Relaxed structures: I4/mmm In(001) on Pm-3m TiTc(100)

8 cells of In(001) on 9 of TiTc(100), with [1-10] along [010]; the film is strained by −1.0% and −1.0% in the plane and +2.4% along its normal. The learned potential PET-MAD placed the film on the substrate, for up to three pairs of terminations. DFT then relaxed up to 6 Å on each side of the interface, with the rest of the substrate held and the rest of the film rigid, and the same atoms of each slab alone.

The interface (In40Tc36Ti36), relaxed in r2SCAN+rVV10:
112
Lattice="9.2641 0 0 0 9.2641 0 0 0 35.84" pbc="T T F"
Ti 0.009 3.086 6.908
Ti 3.097 3.086 6.908
Ti 6.185 3.086 6.908
Ti 0.009 6.174 6.908
Ti 3.097 6.174 6.908
Ti 6.185 6.174 6.908
Ti 0.009 9.262 6.908
Ti 3.097 9.262 6.908
Ti 6.185 9.262 6.908
Tc 1.55 1.543 8.194
Tc 4.639 1.543 8.194
Tc 7.727 1.543 8.194
Tc 1.55 4.631 8.194
Tc 4.639 4.631 8.194
Tc 7.727 4.631 8.194
Tc 1.55 7.719 8.194
Tc 4.639 7.719 8.194
Tc 7.727 7.719 8.194
Ti 0.005 0.001 9.831
Ti 3.093 0.001 9.831
Ti 6.181 0.001 9.831
Ti 0.005 3.089 9.831
Ti 3.093 3.089 9.831
Ti 6.181 3.089 9.831
Ti 0.005 6.177 9.831
Ti 3.093 6.177 9.831
Ti 6.181 6.177 9.831
Tc 1.547 1.544 11.323
Tc 4.635 1.544 11.323
Tc 7.723 1.544 11.323
Tc 1.547 4.632 11.323
Tc 4.635 4.632 11.323
Tc 7.723 4.632 11.323
Tc 1.547 7.72 11.323
Tc 4.635 7.72 11.323
Tc 7.723 7.72 11.323
Ti 0.003 0.001 12.868
Ti 3.092 0 12.87
Ti 6.178 0 12.87
Ti 0.003 3.088 12.867
Ti 3.09 3.088 12.87
Ti 6.18 3.088 12.87
Ti 0.003 6.175 12.868
Ti 3.092 6.175 12.87
Ti 6.178 6.175 12.87
Tc 1.547 1.542 14.412
Tc 4.635 1.542 14.409
Tc 7.722 1.542 14.412
Tc 1.547 4.633 14.412
Tc 4.635 4.633 14.409
Tc 7.722 4.633 14.412
Tc 1.548 7.72 14.409
Tc 4.635 7.72 14.406
Tc 7.722 7.72 14.409
Ti 3.088 0.004 15.944
Ti 6.181 0.004 15.945
Ti 0.002 3.088 15.936
Ti 3.091 3.088 15.94
Ti 6.178 3.088 15.94
Ti 0.003 6.177 15.938
Ti 3.088 6.171 15.944
Ti 6.181 6.171 15.944
Ti 0.003 9.263 15.938
Tc 1.53 1.549 17.428
Tc 7.74 1.547 17.426
Tc 4.633 1.565 17.424
Tc 1.528 4.626 17.43
Tc 4.634 4.611 17.424
Tc 7.742 4.629 17.428
Tc 1.538 7.719 17.421
Tc 4.634 7.719 17.4
Tc 7.732 7.719 17.421
In 0.004 0.001 19.239
In 3.074 3.089 19.235
In 6.195 3.089 19.228
In 9.263 3.086 19.244
In 0.004 6.174 19.245
In 3.101 6.182 19.186
In 6.167 6.183 19.185
In 3.101 9.256 19.185
In 6.168 9.257 19.184
In 4.676 7.75 21.713
In 2.131 1.001 21.811
In 7.218 1.043 21.777
In 2.146 5.232 21.829
In 7.199 5.195 21.798
In 4.651 3.104 21.885
In 0.014 7.739 21.897
In 0.025 0.793 24.096
In 4.657 0.793 24.096
In 2.341 3.109 24.096
In 6.973 3.109 24.096
In 0.025 5.425 24.096
In 4.657 5.425 24.096
In 2.341 7.741 24.096
In 6.973 7.741 24.096
In 2.34 0.787 26.472
In 6.972 0.787 26.472
In 0.024 3.103 26.472
In 4.656 3.103 26.472
In 2.34 5.419 26.472
In 6.972 5.419 26.472
In 0.024 7.735 26.472
In 4.656 7.735 26.472
In 0.025 0.79 28.864
In 4.657 0.79 28.864
In 2.341 3.107 28.864
In 6.973 3.107 28.864
In 0.025 5.423 28.864
In 4.657 5.423 28.864
In 2.341 7.739 28.864
In 6.973 7.739 28.864

The strained slab of I4/mmm In(001) alone (In40), relaxed in r2SCAN+rVV10:
40
Lattice="9.2641 0 0 0 9.2641 0 0 0 23.04" pbc="T T F"
In 0.013 0.804 6.752
In 4.645 0.804 6.752
In 2.329 3.12 6.752
In 6.961 3.12 6.752
In 0.013 5.437 6.752
In 4.645 5.437 6.752
In 2.329 7.753 6.752
In 6.961 7.753 6.752
In 2.329 0.803 9.144
In 6.961 0.803 9.144
In 0.013 3.119 9.144
In 4.645 3.119 9.144
In 2.329 5.435 9.144
In 6.961 5.435 9.144
In 0.013 7.751 9.144
In 4.645 7.751 9.144
In 0.015 0.804 11.52
In 4.647 0.804 11.52
In 2.331 3.12 11.52
In 6.963 3.12 11.52
In 0.015 5.436 11.52
In 4.647 5.436 11.52
In 2.331 7.753 11.52
In 6.963 7.753 11.52
In 2.33 0.798 13.896
In 6.962 0.798 13.896
In 0.014 3.115 13.896
In 4.646 3.115 13.896
In 2.33 5.431 13.896
In 6.962 5.431 13.896
In 0.014 7.747 13.896
In 4.646 7.747 13.896
In 0.014 0.802 16.288
In 4.646 0.802 16.288
In 2.33 3.118 16.288
In 6.963 3.118 16.288
In 0.014 5.434 16.288
In 4.646 5.434 16.288
In 2.33 7.75 16.288
In 6.963 7.75 16.288
